Relaxed structures: P-6m2 WC(10-10) on I4/mmm Ba3In2O6(001)

2 cells of WC(10-10) on 1 of Ba3In2O6(001), with [1-21-3] along [010]; the film is strained by +4.7% and +2.1% in the plane and −2.0% along its normal. The learned potential PET-MAD placed the film on the substrate, for up to three pairs of terminations. DFT then relaxed up to 6 Å on each side of the interface, with the rest of the substrate held and the rest of the film rigid, and the same atoms of each slab alone.

The strained slab of P-6m2 WC(10-10) alone (10 C and 10 W atoms), relaxed in r2SCAN+rVV10:
20
Lattice="4.1927 0 0 0 4.1927 0 0 0 24" pbc="T T F"
C 2.148 0.009 6.822
C 0.052 2.105 6.823
W 0.051 0.008 7.377
W 2.148 2.104 7.377
C 1.099 1.055 9.073
C 3.195 3.151 9.073
W 3.196 1.056 9.871
W 1.1 3.153 9.871
C 2.148 0.007 11.533
C 0.052 2.103 11.533
W 0.05 0.009 12.349
W 2.146 2.106 12.349
C 1.094 1.056 13.995
C 3.191 3.152 13.995
W 3.193 1.059 14.832
W 1.096 3.155 14.832
C 2.143 0.011 16.533
C 0.047 2.107 16.533
W 0.048 0.011 17.189
W 2.144 2.108 17.189
